Relaxed structures from a DFT study of these cases:
- W on In's site near the interface of amorphous Al2O3 on amorphous In3GaZn2O8
- W on In's site with added H near the interface of amorphous Al2O3 on amorphous In3GaZn2O8

They can include metastable forms and reference structures, such as a clean host or a free molecule. Learned potentials proposed many of the starting structures, and made any amorphous part.

A periodic cell (Al52Ga10In29O158WZn20, charge +3), relaxed in r2SCAN:
270
Lattice="11 0 0 0 11 0 0 0 26.1985" pbc="T T T"
O 0.343 10.055 0.22
O 7.542 9.467 0.272
In 8.227 3.53 0.384
O 5.436 7.105 0.393
In 2.543 3.704 0.62
Zn 6.945 0.248 0.789
Zn 3.63 0.31 0.756
O 9.185 5.207 0.966
Ga 5.693 5.258 0.989
O 6.014 3.227 1.117
In 3.438 7.424 1.126
In 9.413 9.123 1.08
O 1.312 7.723 1.18
O 3.831 5.186 1.411
In 0.068 6.021 1.411
Zn 0.044 2.405 1.625
O 9.178 2.237 1.676
O 3.276 9.649 1.729
O 3.299 2.014 1.897
Zn 1.341 9.724 1.967
O 1.031 3.957 2.277
O 5.84 0.126 2.404
O 9.437 7.492 2.389
O 0.856 0.782 2.567
O 8.849 10.536 2.565
In 5.342 2.139 2.749
O 6.494 5.686 2.677
Zn 8.427 5.747 2.678
O 3.967 7.227 3.174
Zn 4.076 5.137 3.403
Ga 10.312 0.102 3.518
Ga 2.335 1.538 3.46
Zn 8.858 2.734 3.493
O 0.545 6.493 3.62
O 0.221 9.437 3.625
In 4.265 9.454 3.562
O 7.155 1.98 3.923
O 9.409 4.516 3.975
Ga 10.178 7.733 4.091
In 7.245 10.71 4.103
O 4.674 3.484 4.202
Zn 2.296 7.089 4.249
O 6.129 8.938 4.215
O 3.5 0.337 4.277
In 0.615 4.412 4.313
In 6.345 6.88 4.513
O 10.039 1.534 4.604
O 2.625 5.265 4.831
O 1.752 2.552 4.896
O 8.49 7.124 4.967
O 2.906 8.682 5.189
Zn 1.153 9.485 5.356
O 8.82 10.199 5.538
In 6.286 2.855 5.615
O 6.8 4.973 5.652
O 10.793 8.108 5.889
Zn 4.276 0.484 6.023
O 6.317 0.514 5.958
In 8.902 5.019 5.999
In 3.126 3.835 6.165
O 0.035 4.811 6.314
O 5.159 6.917 6.259
In 9.111 1.083 6.444
Zn 1.145 1.552 6.515
O 4.497 2.336 6.643
In 8.804 8.423 6.743
O 8.097 2.98 6.785
O 1.228 10.62 6.863
Zn 0.328 6.557 7.017
In 3.814 8.196 7.054
Zn 5.844 5.452 7.299
O 10.608 1.804 7.609
O 9.294 6.471 7.612
O 4.306 10.239 7.584
O 2.08 2.828 7.739
O 1.696 7.753 7.86
O 7.142 8.806 7.935
O 4.154 4.668 8.044
In 6.385 10.796 7.959
Ga 0.841 9.469 8.206
O 8.285 0.577 8.353
In 3.952 2.502 8.715
In 7.736 2.768 8.876
O 10.091 9.202 8.864
O 5.905 1.678 9.014
O 6.768 4.918 9.003
In 0.354 3.032 9.062
O 4.349 7.896 9.135
Zn 8.683 5.575 9.167
O 9.426 3.847 9.696
In 6.466 8.022 9.707
In 3.858 10.002 9.738
Zn 2.07 7.503 9.79
O 1.726 9.633 9.841
O 3.258 0.976 9.945
In 4.658 5.264 9.982
In 9.299 0.062 10.058
O 1.779 3.79 10.393
O 8.373 7.153 10.439
Ga 10.014 8.074 10.407
O 5.968 9.98 10.355
O 10.824 1.382 10.462
O 0.352 6.883 10.619
Zn 1.512 0.503 10.658
O 4.567 3.292 10.757
O 7.938 1.648 10.87
Zn 5.942 1.812 11.033
O 3.04 6.329 10.976
O 5.843 6.566 11.236
Ga 2.929 2.916 11.628
O 9.717 9.552 11.554
In 1.28 5.348 11.84
Zn 7.623 5.944 11.773
In 9.341 2.766 11.856
O 3.644 9.421 11.931
O 2.158 1.381 12.325
In 4.251 7.367 12.336
Zn 5.438 10.281 12.253
O 10.872 3.886 12.484
O 8.008 4.401 12.653
O 5.486 1.08 12.783
O 2.893 4.271 12.873
O 10.091 1.302 13.348
O 5.844 8.581 13.282
Ga 9.943 9.312 13.367
Ga 0.908 1.482 13.642
O 8.395 8.138 13.724
O 0.558 8.483 13.696
In 2.459 9.516 13.653
O 0.721 5.756 13.925
O 3.201 7.51 14.035
Al 10.97 4.219 14.195
Ga 5.955 1.922 14.327
O 5.68 3.78 14.28
Al 7.519 4.137 14.334
O 7.75 2.359 14.537
Zn 3.848 4.396 14.452
O 1.414 0.004 14.613
W 6.973 8.728 14.707
O 0.991 2.916 14.787
Al 0.717 7.161 14.892
O 6.717 10.445 14.937
O 9.561 10.092 14.971
O 9.486 4.44 15.144
In 9.264 1.161 15.332
O 7.301 5.678 15.335
O 3.115 9.393 15.72
O 10.153 7.316 15.797
O 5.752 7.762 15.839
O 4.094 5.859 15.912
Al 3.505 7.635 15.884
Al 8.989 5.976 15.96
O 5.323 1.536 16.06
O 1.853 6.872 16.198
O 3.074 3.592 16.285
Al 1.898 10.546 16.325
Al 5.798 5.829 16.389
Al 9.811 9.02 16.366
O 8.025 8.535 16.524
Al 1.298 2.664 16.567
O 10.501 2.098 16.783
Al 2.373 5.236 16.753
O 8.058 0.38 16.931
O 2.148 1.173 16.901
Al 6.271 0.317 16.968
Al 4.562 2.89 17.019
O 0.704 4.371 17.03
O 0.371 9.697 16.972
O 5.783 4.19 17.225
Al 9.892 3.704 17.344
O 5.547 9.799 17.459
O 8.951 5.28 17.565
Al 6.575 8.273 17.569
O 8.177 2.987 17.666
O 6.63 6.446 17.919
O 3.877 7.742 17.851
Al 7.34 4.483 18.076
O 2.627 10.264 18.209
Al 8.097 1.411 18.366
Al 4.104 9.392 18.389
O 4.122 2.14 18.519
O 2.6 5.345 18.499
O 6.408 1.004 18.708
Al 0.902 9.623 18.718
Al 2.547 1.153 18.768
O 1.451 2.624 18.799
Al 2.827 6.977 19.091
O 10.222 3.541 19.168
Al 1.165 4.408 19.152
O 1.418 8.014 19.25
O 6.861 8.496 19.292
O 10.195 9.111 19.267
O 0.816 0.26 19.534
O 9.334 0.952 19.495
Al 10.908 1.904 19.534
O 0.09 5.786 19.473
Al 7.244 6.767 19.722
O 7.54 4.745 19.826
Al 5.094 1.567 19.932
Al 10.698 7.458 19.941
Al 9.48 5.063 19.96
O 8.954 6.824 20.045
O 4.527 9.399 20.122
Al 9.457 10.345 20.27
O 3.39 0.845 20.427
Al 6.302 9.723 20.494
O 3.528 6.745 20.701
O 1.843 4.303 20.931
O 6.007 6.336 20.916
O 5.941 2.84 20.952
O 7.963 10.077 21.049
O 5.782 0.377 21.18
O 0.417 1.932 21.273
Al 6.181 4.589 21.313
Al 0.901 0.22 21.463
O 1.96 9.807 21.487
Al 3.684 10.343 21.45
O 9.86 4.649 21.639
Al 2.929 5.451 21.717
O 0.121 7.441 21.667
Al 4.92 7.453 21.806
O 10.361 10.437 21.754
Al 1.341 3.096 22.118
O 6.172 8.748 22.063
Al 6.572 1.656 22.249
O 4.368 4.542 22.261
Al 1.66 8.17 22.41
Al 0.097 5.774 22.558
O 3.556 8.441 22.617
O 8.202 2.305 22.684
Al 7.602 9.569 22.703
O 7.195 4.839 22.821
O 1.882 6.324 22.836
O 2.725 2.379 22.995
Al 8.842 4.113 22.992
O 4.025 10.955 23.188
O 1.001 0.403 23.408
O 0.639 4.067 23.359
O 7.05 0.085 23.531
Al 4.135 3.302 23.487
O 8.998 8.9 23.526
Al 10.457 10.017 23.451
O 5.577 2.288 23.647
O 5.085 6.711 23.581
Al 2.647 0.809 23.832
O 9.773 5.868 23.784
O 0.738 8.818 23.888
Al 6.499 5.809 24.143
Al 4.093 8.044 24.247
Al 8.575 1.536 24.264
Al 5.42 10.886 24.308
Al 9.214 7.362 24.451
O 9.845 0.339 24.595
O 9.356 3.343 24.62
O 7.491 7.134 24.819
O 5.349 9.182 24.84
Al 0.076 3.839 24.988
O 3.988 3.361 25.265
Al 0.55 0.59 25.378
O 2.779 7.992 25.365
O 2.37 0.525 25.511
O 6.443 4.632 25.466
O 7.446 1.804 25.625
Al 5.677 2.597 25.557
Al 0.986 8.391 25.643
O 5.184 0.785 25.827
O 10.24 7.743 25.824
Al 6.51 8.246 25.815
O 0.534 2.325 25.871
O 0.998 4.961 25.983

A periodic cell (Al52Ga10In29O158WZn20, net moment 1 μB), relaxed in r2SCAN:
270
Lattice="11 0 0 0 11 0 0 0 26.1985" pbc="T T T"
O 7.554 9.491 0.227
O 0.349 10.072 0.195
In 8.213 3.546 0.419
O 5.52 7.157 0.583
In 2.547 3.732 0.651
Zn 3.632 0.332 0.792
Zn 7.021 0.271 0.848
O 9.226 5.207 0.973
Ga 5.71 5.27 1.043
O 5.97 3.197 1.143
In 3.455 7.453 1.111
In 9.409 9.123 1.076
O 1.311 7.735 1.158
O 3.837 5.217 1.409
In 0.096 6.02 1.435
Zn 0.029 2.412 1.642
O 9.159 2.246 1.694
O 3.267 9.662 1.728
O 3.275 2.036 1.904
Zn 1.333 9.735 1.966
O 1.022 3.971 2.27
O 5.84 0.132 2.391
O 9.431 7.502 2.384
O 8.828 10.56 2.525
O 0.837 0.781 2.561
O 6.519 5.629 2.725
Zn 8.445 5.752 2.688
In 5.309 2.13 2.79
O 3.93 7.245 3.17
Zn 4.085 5.182 3.419
Ga 10.282 0.093 3.529
Ga 2.313 1.538 3.463
Zn 8.843 2.748 3.519
O 0.541 6.5 3.606
O 0.204 9.438 3.61
In 4.257 9.448 3.574
O 7.141 1.987 3.925
O 9.417 4.526 3.985
Ga 10.171 7.732 4.097
In 7.229 10.713 4.115
O 3.536 0.373 4.247
O 4.673 3.524 4.206
O 6.139 8.925 4.175
In 0.614 4.418 4.326
Zn 2.283 7.111 4.281
In 6.364 6.882 4.546
O 10.041 1.547 4.588
O 2.61 5.282 4.819
O 1.753 2.566 4.888
O 8.504 7.13 4.973
O 2.902 8.717 5.191
Zn 1.137 9.492 5.358
O 8.855 10.2 5.492
In 6.289 2.88 5.623
O 6.806 4.997 5.675
O 6.308 0.501 5.947
O 10.811 8.097 5.88
Zn 4.267 0.5 6.025
In 8.912 5.017 6.027
In 3.136 3.877 6.172
O 0.05 4.818 6.323
O 5.124 6.937 6.262
In 9.126 1.077 6.438
Zn 1.17 1.557 6.511
O 4.496 2.355 6.622
O 8.119 2.978 6.75
In 8.829 8.435 6.765
O 1.221 10.627 6.861
Zn 0.336 6.559 7.057
In 3.806 8.24 7.09
Zn 5.841 5.496 7.319
O 10.623 1.823 7.58
O 9.311 6.474 7.625
O 4.271 10.295 7.605
O 2.088 2.843 7.721
O 1.701 7.761 7.877
O 7.122 8.802 7.905
In 6.38 10.799 7.961
O 4.153 4.686 8.055
Ga 0.855 9.476 8.219
O 8.29 0.587 8.34
In 3.956 2.53 8.699
In 7.737 2.778 8.846
O 10.101 9.195 8.859
O 5.893 1.683 8.973
In 0.356 3.044 9.041
O 6.795 4.864 8.966
Zn 8.661 5.595 9.191
O 4.295 7.987 9.196
O 9.439 3.857 9.688
In 6.472 8.068 9.726
Zn 2.18 7.494 9.799
In 3.859 10.099 9.786
O 1.732 9.674 9.852
O 3.199 1.088 10.017
In 4.744 5.228 10.011
In 9.245 0.04 10.088
O 5.988 10.062 10.33
O 1.791 3.736 10.394
O 8.436 7.169 10.446
Ga 10.087 8.058 10.399
O 10.767 1.403 10.457
Zn 1.423 0.471 10.668
O 0.457 6.902 10.661
O 4.602 3.276 10.767
O 7.927 1.658 10.868
Zn 5.959 1.809 10.989
O 3.113 6.286 11.024
O 5.91 6.547 11.212
Ga 2.945 2.769 11.557
O 9.78 9.52 11.583
In 9.35 2.822 11.779
In 1.361 5.301 11.838
Zn 7.705 6.068 11.868
O 3.673 9.476 11.96
O 2.103 1.288 12.344
In 4.327 7.428 12.3
Zn 5.546 10.292 12.293
O 10.848 3.961 12.471
O 7.995 4.419 12.632
O 5.444 1.128 12.75
O 2.861 4.09 12.872
O 5.995 8.554 13.064
O 10.043 1.368 13.354
Ga 9.94 9.169 13.369
Ga 0.862 1.452 13.641
In 2.461 9.511 13.645
O 8.501 7.863 13.713
O 0.584 8.427 13.765
O 0.843 5.684 14.027
O 3.282 7.517 14.036
Ga 5.924 2.031 14.233
Al 10.955 4.21 14.185
O 5.698 3.874 14.292
Al 7.569 4.182 14.321
Zn 3.849 4.46 14.369
O 7.713 2.393 14.586
W 7.018 8.454 14.638
O 1.355 10.972 14.624
O 0.929 2.881 14.798
Al 0.748 7.115 14.947
O 9.524 10.037 14.937
O 6.559 10.225 14.875
O 9.435 4.48 15.074
In 9.22 1.125 15.294
O 7.293 5.755 15.33
O 3.096 9.39 15.738
O 4.07 5.799 15.909
O 10.194 7.27 15.872
Al 3.561 7.63 15.863
O 5.684 7.704 15.903
O 5.302 1.494 15.956
Al 8.986 5.968 15.983
O 1.894 6.873 16.249
O 3.049 3.531 16.294
Al 9.787 8.985 16.349
Al 1.856 10.526 16.308
Al 6.244 0.05 16.429
Al 5.78 5.82 16.399
Al 1.255 2.644 16.556
O 8.046 8.473 16.566
Al 2.376 5.188 16.714
O 10.434 2.067 16.783
O 7.915 0.386 16.88
O 2.102 1.149 16.911
Al 4.568 2.833 16.958
O 0.326 9.711 16.979
O 0.665 4.333 17.053
O 5.77 4.161 17.212
Al 9.81 3.603 17.431
O 5.524 9.805 17.433
O 8.885 5.173 17.554
Al 6.566 8.263 17.553
O 8.07 2.889 17.864
O 3.87 7.745 17.852
O 6.605 6.425 17.96
Al 7.277 4.441 18.143
O 2.615 10.26 18.237
Al 7.951 1.246 18.416
Al 4.096 9.394 18.372
O 4.231 2.037 18.469
O 2.572 5.309 18.465
Al 2.558 1.141 18.747
Al 0.86 9.64 18.713
O 1.455 2.603 18.814
Al 2.724 6.969 18.968
Al 1.128 4.396 19.121
O 6.473 0.611 19.16
O 10.22 3.521 19.213
O 1.349 8.016 19.186
O 6.864 8.549 19.28
O 10.162 9.119 19.293
O 9.35 0.913 19.43
O 0.05 5.784 19.446
O 0.816 0.242 19.57
Al 10.908 1.875 19.556
Al 7.218 6.808 19.73
O 7.501 4.78 19.879
Al 10.675 7.463 19.928
Al 5.086 1.562 19.992
Al 9.451 5.066 19.978
O 8.933 6.832 20.044
O 4.537 9.369 20.149
Al 6.377 10.001 20.325
Al 9.481 10.369 20.302
O 3.361 0.903 20.42
O 3.433 6.802 20.569
O 1.827 4.343 20.921
O 5.92 6.409 20.882
O 5.933 2.852 20.971
O 7.968 10.24 21.094
O 0.442 1.934 21.29
Al 6.115 4.652 21.346
Al 4.823 7.78 21.338
O 5.57 0.383 21.388
Al 0.954 0.224 21.504
O 2.064 9.845 21.538
Al 3.786 10.493 21.505
O 9.843 4.66 21.647
O 0.144 7.452 21.64
Al 2.937 5.524 21.668
O 10.416 10.426 21.764
O 6.17 8.807 21.97
Al 1.359 3.127 22.117
O 4.352 4.58 22.197
Al 6.514 1.686 22.331
Al 1.688 8.19 22.408
Al 0.103 5.785 22.557
O 3.611 8.325 22.591
O 8.171 2.312 22.7
Al 7.539 9.601 22.686
O 7.172 4.878 22.831
O 1.884 6.335 22.823
O 2.753 2.436 23.008
Al 8.811 4.128 22.992
O 3.973 10.939 23.301
O 1.023 0.446 23.437
O 0.629 4.081 23.358
Al 4.132 3.418 23.522
O 8.96 8.916 23.487
Al 10.429 10.013 23.461
O 6.996 0.102 23.565
O 5.576 2.411 23.684
O 9.779 5.902 23.771
Al 2.653 0.889 23.903
O 0.732 8.83 23.866
O 4.973 6.453 24
Al 6.513 5.779 24.235
Al 4.112 7.915 24.223
Al 8.569 1.565 24.286
Al 9.204 7.39 24.438
Al 5.395 10.808 24.371
O 9.831 0.349 24.576
O 9.332 3.373 24.608
O 7.507 7.131 24.846
O 5.354 9.102 24.819
Al 0.054 3.864 24.994
O 3.983 3.397 25.295
O 2.781 8.036 25.344
Al 0.534 0.617 25.383
O 2.347 0.63 25.574
Al 5.661 2.585 25.594
O 6.545 4.614 25.561
Al 0.993 8.411 25.634
O 7.447 1.801 25.65
O 5.166 0.781 25.826
O 10.237 7.784 25.793
Al 6.515 8.23 25.845
O 0.451 2.342 25.87
O 1.007 4.973 25.973

A periodic cell (Al52Ga10In29O158WZn20, charge +2, net moment 1 μB), relaxed in r2SCAN:
270
Lattice="11 0 0 0 11 0 0 0 26.1985" pbc="T T T"
O 0.345 10.056 0.209
O 7.547 9.47 0.256
In 8.216 3.539 0.386
O 5.428 7.108 0.375
In 2.54 3.703 0.621
Zn 3.636 0.31 0.756
Zn 6.97 0.257 0.794
O 9.182 5.216 0.95
Ga 5.687 5.261 0.983
O 6.008 3.225 1.106
In 3.43 7.427 1.122
In 9.413 9.121 1.08
O 1.304 7.722 1.169
O 3.825 5.189 1.399
In 0.07 6.012 1.417
Zn 0.037 2.394 1.628
O 9.17 2.243 1.666
O 3.272 9.648 1.72
O 3.289 2.015 1.885
Zn 1.337 9.729 1.968
O 1.021 3.955 2.266
O 5.842 0.132 2.382
O 9.434 7.49 2.381
O 8.844 10.546 2.546
O 0.849 0.777 2.567
In 5.335 2.138 2.746
O 6.492 5.691 2.659
Zn 8.424 5.748 2.673
O 3.955 7.227 3.165
Zn 4.079 5.146 3.401
Ga 10.299 0.092 3.532
Ga 2.33 1.538 3.457
Zn 8.853 2.737 3.49
O 0.542 6.487 3.607
O 0.214 9.431 3.615
In 4.255 9.449 3.563
O 7.149 1.983 3.913
O 9.404 4.521 3.966
Ga 10.173 7.724 4.088
In 7.237 10.714 4.099
O 4.676 3.491 4.186
O 6.131 8.934 4.184
O 3.516 0.348 4.258
In 0.611 4.406 4.312
Zn 2.289 7.088 4.257
In 6.347 6.882 4.517
O 10.037 1.544 4.594
O 2.619 5.262 4.818
O 1.754 2.553 4.891
O 8.489 7.125 4.961
O 2.899 8.689 5.179
Zn 1.142 9.481 5.357
O 8.836 10.205 5.512
In 6.282 2.862 5.61
O 6.795 4.981 5.648
O 6.315 0.515 5.948
O 10.794 8.098 5.879
Zn 4.27 0.492 6.018
In 8.899 5.016 6.002
In 3.12 3.854 6.176
O 5.14 6.92 6.25
O 0.035 4.811 6.308
In 9.11 1.088 6.44
Zn 1.153 1.551 6.515
O 4.491 2.344 6.632
In 8.809 8.429 6.742
O 8.098 2.986 6.774
O 1.225 10.618 6.86
Zn 0.322 6.554 7.031
In 3.803 8.204 7.059
Zn 5.839 5.467 7.3
O 10.611 1.803 7.601
O 9.293 6.469 7.611
O 4.293 10.252 7.578
O 2.077 2.833 7.737
O 1.688 7.755 7.863
O 7.133 8.809 7.916
O 4.152 4.671 8.048
In 6.38 10.801 7.955
Ga 0.837 9.472 8.211
O 8.28 0.592 8.35
In 3.95 2.508 8.711
In 7.726 2.778 8.871
O 10.085 9.202 8.862
O 5.895 1.677 9.01
O 6.77 4.909 8.998
In 0.346 3.034 9.056
O 4.327 7.917 9.148
Zn 8.676 5.584 9.176
O 9.425 3.852 9.708
In 6.464 8.026 9.7
In 3.849 10.025 9.735
Zn 2.098 7.496 9.789
O 1.718 9.643 9.847
O 3.233 1.002 9.959
In 4.687 5.258 9.993
In 9.273 0.059 10.066
O 5.969 9.993 10.347
O 1.766 3.773 10.402
O 8.389 7.155 10.448
Ga 10.031 8.074 10.406
O 10.798 1.392 10.471
O 0.377 6.89 10.634
Zn 1.482 0.496 10.662
O 4.571 3.287 10.769
O 7.927 1.66 10.885
Zn 5.942 1.819 11.034
O 3.053 6.309 10.987
O 5.863 6.571 11.262
Ga 2.924 2.885 11.613
O 9.735 9.548 11.566
In 9.354 2.778 11.841
In 1.285 5.338 11.841
Zn 7.652 5.984 11.814
O 3.644 9.424 11.936
Zn 5.442 10.282 12.234
O 2.147 1.356 12.334
In 4.257 7.375 12.33
O 10.867 3.893 12.517
O 8.034 4.432 12.702
O 5.477 1.075 12.789
O 2.869 4.23 12.877
O 5.843 8.612 13.309
O 10.089 1.322 13.371
Ga 9.945 9.293 13.37
Ga 0.91 1.48 13.654
O 8.386 8.12 13.734
O 0.56 8.478 13.728
In 2.459 9.518 13.652
O 0.738 5.75 13.95
O 3.215 7.513 14.04
Al 10.997 4.211 14.227
Ga 5.943 1.895 14.335
O 5.644 3.759 14.281
Al 7.441 4.121 14.325
Zn 3.816 4.379 14.45
O 7.733 2.366 14.568
O 1.402 10.995 14.626
W 6.979 8.744 14.72
O 1.016 2.905 14.811
Al 0.719 7.154 14.913
O 9.533 10.082 14.968
O 6.706 10.462 14.981
In 9.271 1.167 15.337
O 9.585 4.41 15.289
O 7.321 5.63 15.364
O 3.121 9.393 15.728
O 10.153 7.313 15.818
O 5.773 7.748 15.84
O 4.099 5.855 15.915
Al 3.508 7.634 15.879
Al 9.002 5.964 15.996
O 5.323 1.526 16.073
O 1.862 6.871 16.215
O 3.088 3.587 16.297
Al 1.9 10.541 16.326
Al 5.8 5.819 16.399
Al 9.807 9.022 16.37
O 8.029 8.535 16.545
Al 1.315 2.654 16.591
O 10.52 2.082 16.803
Al 2.396 5.234 16.763
O 8.081 0.376 16.939
O 2.171 1.163 16.908
Al 6.292 0.3 16.951
Al 4.57 2.878 17.029
O 0.37 9.698 16.974
O 0.739 4.367 17.063
O 5.782 4.183 17.237
Al 9.897 3.716 17.288
O 5.556 9.793 17.467
O 8.183 2.99 17.647
O 8.953 5.295 17.616
Al 6.575 8.264 17.576
O 6.625 6.44 17.927
O 3.887 7.739 17.853
Al 7.343 4.476 18.082
O 2.628 10.255 18.219
Al 8.104 1.42 18.361
Al 4.109 9.389 18.389
O 4.126 2.137 18.531
O 2.619 5.344 18.509
O 6.415 1.005 18.698
Al 0.903 9.621 18.719
Al 2.555 1.144 18.774
O 1.464 2.615 18.797
O 10.231 3.543 19.143
Al 1.16 4.406 19.125
Al 2.829 6.978 19.09
O 1.419 8.012 19.248
O 6.861 8.488 19.298
O 10.195 9.111 19.267
O 0.814 0.258 19.53
O 9.332 0.958 19.498
Al 10.909 1.907 19.516
O 0.097 5.791 19.466
Al 7.245 6.761 19.726
O 7.534 4.737 19.831
Al 5.103 1.559 19.931
Al 9.485 5.06 19.929
Al 10.697 7.457 19.937
O 8.954 6.821 20.045
O 4.529 9.393 20.125
Al 9.458 10.349 20.267
O 3.394 0.832 20.432
Al 6.304 9.719 20.494
O 3.527 6.75 20.702
O 1.837 4.305 20.922
O 6.005 6.333 20.915
O 5.942 2.836 20.952
O 7.967 10.068 21.046
O 5.796 0.375 21.172
O 0.416 1.933 21.261
Al 6.182 4.585 21.308
Al 0.901 0.223 21.458
O 1.95 9.8 21.479
Al 3.675 10.325 21.454
O 9.859 4.649 21.619
Al 2.926 5.449 21.707
O 0.117 7.443 21.662
Al 4.918 7.452 21.803
O 10.359 10.443 21.751
Al 1.336 3.099 22.108
O 6.173 8.745 22.062
Al 6.577 1.652 22.249
O 4.365 4.541 22.252
Al 1.655 8.168 22.407
Al 0.092 5.772 22.542
O 3.556 8.449 22.613
O 8.205 2.308 22.679
Al 7.601 9.57 22.701
O 7.193 4.841 22.816
O 1.879 6.323 22.827
O 2.722 2.385 22.986
Al 8.845 4.124 22.982
O 4.024 10.958 23.181
O 1.006 0.405 23.397
O 0.63 4.067 23.35
Al 10.456 10.021 23.448
O 7.043 0.085 23.521
Al 4.134 3.304 23.48
O 8.999 8.904 23.52
O 5.576 2.291 23.64
O 5.078 6.711 23.572
Al 2.65 0.816 23.827
O 9.762 5.871 23.764
O 0.736 8.82 23.881
Al 6.494 5.812 24.137
Al 4.092 8.045 24.245
Al 8.589 1.556 24.264
Al 5.418 10.888 24.304
Al 9.21 7.364 24.443
O 9.849 0.347 24.586
O 9.355 3.35 24.612
O 7.486 7.139 24.806
O 5.347 9.184 24.831
Al 0.076 3.838 24.985
O 3.984 3.362 25.255
Al 0.554 0.591 25.376
O 2.773 7.993 25.355
O 2.373 0.53 25.504
O 6.438 4.636 25.458
O 7.447 1.808 25.616
Al 5.673 2.595 25.552
Al 0.981 8.392 25.64
O 5.182 0.788 25.817
O 10.235 7.748 25.811
Al 6.508 8.251 25.811
O 0.529 2.323 25.866
O 0.998 4.962 25.974
